Relaxed point defects in Ba6MgSr20O26 (I4mm)

Each is one defect in a periodic cell, named by the atoms that it adds and removes. Nearby atoms may have rearranged, and its site needn't be the most stable one. Unless it was free, the lattice is the bulk crystal's, which may come from another functional.

One Ba vacancy (Ba11Mg2O52Sr40), relaxed in r2SCAN:
105
Lattice="11.1735 0 0 0 -11.1735 0 11.1735 -11.1735 -15.6367" pbc="T T T"
Sr 16.76 -20.509 -15.624
Sr 13.073 -20.423 -15.568
Sr 20.448 -20.423 -15.568
O 11.173 -18.644 -15.586
Sr 13.027 -16.758 -15.627
Ba 16.76 -16.799 -15.619
Sr 20.493 -16.758 -15.627
O 11.173 -14.872 -15.59
Sr 13.115 -13.105 -15.608
Sr 20.405 -13.105 -15.608
O 14.861 -11.177 -15.588
O 18.659 -11.177 -15.588
O 16.76 -20.454 -13.163
O 13.065 -16.755 -13.168
O 20.456 -16.755 -13.168
O 16.76 -13.056 -13.171
O 13.199 -20.313 -13.114
O 20.321 -20.313 -13.114
Sr 11.173 -18.713 -13.073
Sr 14.911 -14.9 -13.074
Sr 18.609 -14.9 -13.074
Sr 11.173 -14.793 -13.085
O 13.214 -13.215 -13.078
O 20.306 -13.215 -13.078
Sr 14.788 -11.161 -13.085
Sr 18.732 -11.161 -13.085
Sr 14.903 -18.606 -12.993
Sr 18.617 -18.606 -12.993
O 16.76 -16.748 -12.728
Mg 16.76 -16.272 -10.771
Sr 9.424 -12.919 -10.582
Sr 12.923 -12.919 -10.582
Sr 9.397 -9.385 -10.585
Sr 12.95 -9.385 -10.585
Ba 9.269 -16.76 -10.499
Ba 13.078 -16.76 -10.499
O 15.159 -15.099 -10.456
O 18.362 -15.099 -10.456
O 11.173 -14.742 -10.46
Ba 16.76 -12.95 -10.507
O 7.608 -11.203 -10.463
O 14.739 -11.203 -10.463
Ba 16.76 -9.207 -10.493
O 11.173 -7.577 -10.466
O 7.614 -7.596 -10.425
O 14.733 -7.596 -10.425
O 11.173 -11.218 -10.255
Sr 11.173 -14.877 -7.865
Sr 7.523 -14.801 -7.886
Sr 14.824 -14.801 -7.886
O 9.243 -13.102 -7.852
O 13.104 -13.102 -7.852
Sr 7.466 -11.169 -7.868
Sr 14.881 -11.169 -7.868
Sr 7.562 -7.55 -7.919
Sr 11.173 -7.452 -7.881
Sr 14.785 -7.55 -7.919
O 5.587 -13.05 -7.783
Ba 11.173 -11.184 -7.768
O 5.587 -9.293 -7.78
O 9.278 -9.269 -7.807
O 13.069 -9.269 -7.807
O 9.284 -5.58 -7.782
O 13.063 -5.58 -7.782
O 11.173 -7.441 -5.352
O 7.478 -14.863 -5.305
O 11.173 -14.862 -5.341
O 14.869 -14.863 -5.305
Sr 5.587 -13.036 -5.269
O 7.47 -11.17 -5.348
O 14.877 -11.17 -5.348
Sr 5.587 -9.328 -5.279
Sr 9.3 -9.274 -5.266
Sr 13.047 -9.274 -5.266
O 7.505 -7.509 -5.252
O 14.842 -7.509 -5.252
Sr 9.31 -5.562 -5.282
Sr 13.037 -5.562 -5.282
Sr 9.292 -13.031 -5.186
Sr 13.055 -13.031 -5.186
Ba 5.587 -5.61 -5.187
O 11.173 -11.138 -4.873
Mg 11.173 -10.605 -2.935
O 9.531 -9.427 -2.674
O 12.816 -9.427 -2.674
O 2.027 -5.613 -2.65
O 9.146 -5.613 -2.65
Ba 3.657 -11.188 -2.625
Ba 7.517 -11.188 -2.625
O 5.587 -9.187 -2.647
Sr 3.726 -7.467 -2.632
Sr 7.448 -7.467 -2.632
Ba 11.173 -7.326 -2.628
O 5.587 -5.69 -2.629
Sr 3.75 -3.758 -2.626
Sr 7.424 -3.758 -2.626
Ba 11.173 -3.563 -2.621
O 2.05 -2.022 -2.63
O 5.587 -1.999 -2.648
O 9.124 -2.022 -2.63
O 3.661 -7.52 -0.066
O 7.513 -7.52 -0.066
O 3.7 -3.702 -0.022
O 7.474 -3.702 -0.022
Sr 5.587 -1.852 -0.006
